Relaxed structures from a DFT study of Al on Ti's site in TiO2 (P42/mnm)

They can include metastable forms, forms that only their symmetry keeps from distorting, and reference structures, such as a clean host or a free molecule. Many lattices were held, and may come from another functional. Learned potentials proposed many of the starting structures, and made any amorphous part.

A supercell with the defect (1 Al, 96 O and 47 Ti atoms, charge +1, net moment 2 μB), relaxed in HSE06:
144
Lattice="0 9.1924 8.8595 9.1924 0 -8.8595 0 9.1924 -8.8595" pbc="T T T"
O 7.829 7.829 -14.813
Ti 9.181 9.178 -14.579
O 8.3 5.5 -13.294
Ti 6.894 6.897 -13.262
O 5.5 8.302 -13.296
O 8.295 10.089 -13.263
Ti 9.135 4.569 -11.803
O 7.789 7.792 -11.811
Ti 4.537 9.176 -11.814
O 6.003 10.605 -11.813
O 7.784 12.387 -11.812
Ti 9.147 13.787 -11.818
O 8.299 5.491 -10.34
Ti 6.901 6.939 -10.312
O 5.492 8.296 -10.337
O 3.69 10.078 -10.337
O 8.296 10.088 -10.318
Ti 6.867 11.492 -10.348
O 5.489 12.898 -10.33
O 8.309 14.694 -10.339
O 7.787 3.186 -8.857
O 6 6 -8.862
O 3.185 7.787 -8.855
O 7.791 7.79 -8.862
O 5.998 10.599 -8.862
O 7.787 12.386 -8.858
Ti 4.618 9.197 -8.847
Ti 9.165 9.168 -8.788
O 1.345 10.537 -8.822
Ti 4.538 13.737 -8.838
O 7.836 17.026 -8.846
O 8.296 0.888 -7.46
O 0.886 8.294 -7.459
Ti 6.813 2.446 -7.403
O 5.48 3.716 -7.379
O 3.714 5.477 -7.379
O 8.294 5.488 -7.384
Ti 2.424 6.788 -7.396
Ti 6.863 6.828 -7.361
O 5.483 8.294 -7.385
O 3.701 10.084 -7.387
O 8.296 10.086 -7.38
Ti 2.215 11.41 -7.418
Ti 6.905 11.506 -7.384
O 5.483 12.894 -7.387
O 8.302 14.679 -7.384
Ti 6.875 16.059 -7.374
O 1.356 10.547 -5.962
O 6.018 1.399 -5.916
O 3.199 3.197 -5.906
O 7.795 3.177 -5.918
Ti 4.594 4.588 -5.852
O 1.399 6.017 -5.915
O 5.994 5.993 -5.907
O 3.176 7.796 -5.921
O 7.785 7.785 -5.904
Ti 4.559 9.171 -5.909
O 6 10.6 -5.909
O 3.182 12.374 -5.9
O 7.787 12.386 -5.913
Ti 4.57 13.76 -5.908
Ti 9.166 13.773 -5.915
O 6.014 15.205 -5.91
O 3.711 0.896 -4.433
Ti 6.863 2.284 -4.437
Ti 2.304 2.354 -4.428
O 0.899 3.706 -4.434
O 5.491 3.703 -4.428
O 3.703 5.488 -4.429
O 8.298 5.485 -4.431
Ti 2.265 6.837 -4.425
Ti 6.923 6.963 -4.421
O 0.895 8.294 -4.402
O 5.486 8.294 -4.432
O 3.689 10.081 -4.435
O 8.302 10.084 -4.432
Ti 2.345 11.539 -4.417
Ti 6.823 11.471 -4.435
O 0.89 12.884 -4.437
O 5.49 12.893 -4.441
O 3.702 14.684 -4.442
Ti 2.306 16.022 -4.422
O 1.412 6.002 -2.954
O 3.194 7.784 -2.952
O 7.796 7.798 -2.962
O 6.003 10.597 -2.959
O 3.187 12.38 -2.977
O 7.79 12.383 -2.957
O 1.406 15.195 -2.959
O 6.005 15.198 -2.977
O 3.191 16.982 -2.957
O 3.176 3.179 -2.938
Ti 4.687 4.687 -2.912
O 6.003 6.003 -2.945
Ti 4.565 9.175 -2.943
O 1.399 10.593 -2.945
Ti 4.63 13.809 -2.936
Ti 0.026 9.219 -2.831
Ti 2.303 2.304 -1.518
O 0.885 3.693 -1.475
O 3.707 5.491 -1.469
Ti 2.315 6.89 -1.477
O 0.897 8.297 -1.46
O 5.501 8.311 -1.477
O 3.703 10.087 -1.478
O 8.306 10.079 -1.475
Ti 6.993 11.399 -1.475
Ti 2.272 11.482 -1.464
O 0.897 12.892 -1.476
O 5.481 12.905 -1.49
O 3.71 14.674 -1.489
Ti 2.202 16.164 -1.465
O 0.886 17.495 -1.476
Ti 6.955 6.939 -1.407
Al 9.186 9.185 -0.089
Ti 4.574 13.77 -0.09
O 3.177 3.178 -0.007
Ti 0.044 4.635 -0.003
O 1.407 5.999 -0.003
O 6.027 6.025 -0.008
O 3.194 7.787 0.001
Ti 4.63 9.208 -0.001
O 1.406 10.597 0.001
O 6.007 10.597 0.006
O 3.195 12.385 -0.002
Ti 0.014 13.763 0.006
O 1.406 15.197 0.005
O 0.893 3.701 1.473
O 3.705 5.484 1.473
Ti 2.334 6.934 1.488
O 0.895 8.298 1.48
O 5.49 8.302 1.474
O 3.705 10.094 1.477
Ti 2.31 11.454 1.476
O 0.899 12.898 1.477
O 3.194 7.787 2.947
O 1.405 10.597 2.95
Ti 0.018 4.59 2.958
O 1.407 6 2.952
Ti 0.013 9.208 2.989
Ti 4.615 9.192 2.964
O 0.894 8.304 4.428
Ti 0.028 9.205 5.875
O 1.399 10.593 5.9
